Relaxed structures: P63/mmc MoSe2(0001) on P4/nmm SrTiN2(001)

5 cells of MoSe2(0001) on 3 of SrTiN2(001), with [1-100] along [110]; the film is strained by −0.6% and −4.4% in the plane and +1.4% along its normal. The learned potential PET-MAD placed the film on the substrate, for up to three pairs of terminations. DFT then relaxed up to 6 Å on each side of the interface, with the rest of the substrate held and the rest of the film rigid, and the same atoms of each slab alone.

The interface (20 Mo, 36 N, 40 Se, 18 Sr and 18 Ti atoms), relaxed in r2SCAN+rVV10:
132
Lattice="3.877 3.877 0 -7.7541 3.877 0 0 0 60.48" pbc="T T F"
Sr -3.87 1.942 6.68
Sr 0.007 1.942 6.68
Sr -3.87 5.819 6.68
N -5.812 3.877 6.837
N -1.935 3.877 6.837
N 1.942 3.877 6.837
Ti -5.814 3.88 8.652
Ti -1.937 3.88 8.652
Ti 1.941 3.88 8.652
N -0.002 0.002 9.312
N -1.942 1.941 9.314
N 1.935 1.941 9.314
N -3.879 3.879 9.312
N -0.002 3.879 9.312
N -1.942 5.818 9.314
Ti -3.877 1.94 9.97
Ti 0 1.94 9.97
Ti -3.877 5.817 9.97
N -3.877 1.938 11.798
N 0 1.938 11.798
N -3.877 5.816 11.798
Sr -5.816 3.877 11.905
Sr -1.939 3.877 11.905
Sr 1.939 3.877 11.905
Sr -3.877 1.938 14.395
Sr 0 1.938 14.395
Sr -3.877 5.816 14.395
N -5.816 3.877 14.501
N -1.939 3.877 14.501
N 1.939 3.877 14.501
Ti -5.816 3.877 16.329
Ti -1.939 3.877 16.329
Ti 1.939 3.877 16.329
N 0 0 16.996
N -1.939 1.938 16.996
N 1.939 1.938 16.996
N -3.877 3.877 16.996
N 0 3.877 16.996
N -1.939 5.816 16.996
Ti -3.877 1.938 17.662
Ti 0 1.938 17.662
Ti -3.877 5.816 17.662
N -3.877 1.938 19.49
N 0 1.938 19.49
N -3.877 5.816 19.49
Sr -5.816 3.877 19.597
Sr -1.939 3.877 19.597
Sr 1.939 3.877 19.597
Sr -3.877 1.938 22.087
Sr 0 1.938 22.087
Sr -3.877 5.816 22.087
N -5.816 3.877 22.193
N -1.939 3.877 22.193
N 1.939 3.877 22.193
Ti -5.815 3.878 24.021
Ti -1.938 3.877 24.02
Ti 1.939 3.878 24.02
N 0 0.001 24.671
N -1.937 1.94 24.671
N 1.94 1.939 24.667
N -3.876 3.878 24.666
N 0.001 3.878 24.669
N -1.938 5.816 24.672
Ti -3.876 1.94 25.343
Ti 0.002 1.939 25.343
Ti -3.876 5.817 25.343
N -3.873 1.943 27.149
N 0.004 1.942 27.149
N -3.881 5.811 27.15
Sr -5.805 3.886 27.381
Sr -1.94 3.876 27.368
Sr 1.939 3.875 27.369
Se -1.379 1.374 30.43
Se 1.723 2.147 30.428
Se -3.697 3.689 30.427
Se -0.594 4.465 30.43
Se -2.925 6.795 30.438
Mo -3.176 1.895 32.116
Mo -0.073 2.668 32.117
Mo 3.029 3.449 32.117
Mo -5.493 4.228 32.119
Mo -2.396 4.996 32.117
Se -1.377 1.368 33.807
Se 1.728 2.146 33.807
Se -3.697 3.694 33.808
Se -0.598 4.467 33.807
Se -2.922 6.798 33.803
Se -3.183 1.896 37.128
Se -0.081 2.671 37.128
Se 3.021 3.446 37.128
Se -5.509 4.222 37.128
Se -2.407 4.997 37.128
Mo -1.382 1.369 38.814
Mo 1.719 2.144 38.814
Mo -3.709 3.695 38.814
Mo -0.607 4.471 38.814
Mo -2.933 6.797 38.814
Se -3.183 1.896 40.5
Se -0.081 2.671 40.5
Se 3.021 3.446 40.5
Se -5.509 4.222 40.5
Se -2.407 4.997 40.5
Se -1.373 1.377 43.782
Se 1.729 2.153 43.782
Se -3.699 3.704 43.782
Se -0.597 4.479 43.782
Se -2.924 6.805 43.782
Mo -3.173 1.904 45.467
Mo -0.071 2.68 45.467
Mo 3.031 3.455 45.467
Mo -5.499 4.23 45.467
Mo -2.397 5.006 45.467
Se -1.371 1.377 47.152
Se 1.73 2.153 47.152
Se -3.697 3.703 47.152
Se -0.596 4.479 47.152
Se -2.922 6.805 47.152
Se -3.199 1.883 50.449
Se -0.098 2.658 50.449
Se 3.004 3.434 50.449
Se -5.526 4.209 50.449
Se -2.424 4.984 50.449
Mo -1.4 1.355 52.125
Mo 1.701 2.131 52.125
Mo -3.726 3.682 52.125
Mo -0.625 4.457 52.125
Mo -2.951 6.783 52.125
Se -3.198 1.883 53.809
Se -0.097 2.658 53.809
Se 3.005 3.433 53.809
Se -5.525 4.209 53.809
Se -2.423 4.984 53.809

The strained slab of P63/mmc MoSe2(0001) alone (20 Mo and 40 Se atoms), relaxed in r2SCAN+rVV10:
60
Lattice="3.877 3.877 0 -7.7541 3.877 0 0 0 38.4" pbc="T T F"
Se -1.378 1.371 7.537
Se 1.724 2.147 7.537
Se -3.704 3.698 7.537
Se -0.603 4.473 7.537
Se -2.929 6.799 7.537
Mo -3.177 1.899 9.22
Mo -0.075 2.675 9.22
Mo 3.027 3.45 9.22
Mo -5.503 4.225 9.22
Mo -2.401 5.001 9.22
Se -1.378 1.371 10.906
Se 1.724 2.147 10.906
Se -3.704 3.698 10.906
Se -0.603 4.473 10.906
Se -2.929 6.799 10.906
Se -3.201 1.879 14.187
Se -0.1 2.655 14.187
Se 3.002 3.43 14.187
Se -5.527 4.205 14.187
Se -2.426 4.981 14.187
Mo -1.401 1.353 15.873
Mo 1.701 2.128 15.873
Mo -3.727 3.679 15.873
Mo -0.626 4.454 15.873
Mo -2.952 6.781 15.873
Se -3.201 1.879 17.56
Se -0.1 2.655 17.56
Se 3.002 3.43 17.56
Se -5.528 4.206 17.56
Se -2.426 4.981 17.56
Se -1.391 1.361 20.841
Se 1.71 2.136 20.841
Se -3.718 3.687 20.841
Se -0.616 4.463 20.841
Se -2.942 6.789 20.841
Mo -3.191 1.888 22.526
Mo -0.09 2.663 22.526
Mo 3.012 3.439 22.526
Mo -5.517 4.214 22.526
Mo -2.416 4.989 22.526
Se -1.39 1.361 24.211
Se 1.712 2.136 24.211
Se -3.716 3.687 24.211
Se -0.614 4.462 24.211
Se -2.941 6.789 24.211
Se -3.218 1.866 27.508
Se -0.116 2.642 27.508
Se 2.985 3.417 27.508
Se -5.544 4.193 27.508
Se -2.443 4.968 27.508
Mo -1.419 1.339 29.185
Mo 1.683 2.114 29.185
Mo -3.745 3.665 29.185
Mo -0.643 4.441 29.185
Mo -2.97 6.767 29.185
Se -3.217 1.866 30.868
Se -0.115 2.642 30.868
Se 2.986 3.417 30.868
Se -5.543 4.192 30.868
Se -2.442 4.968 30.868
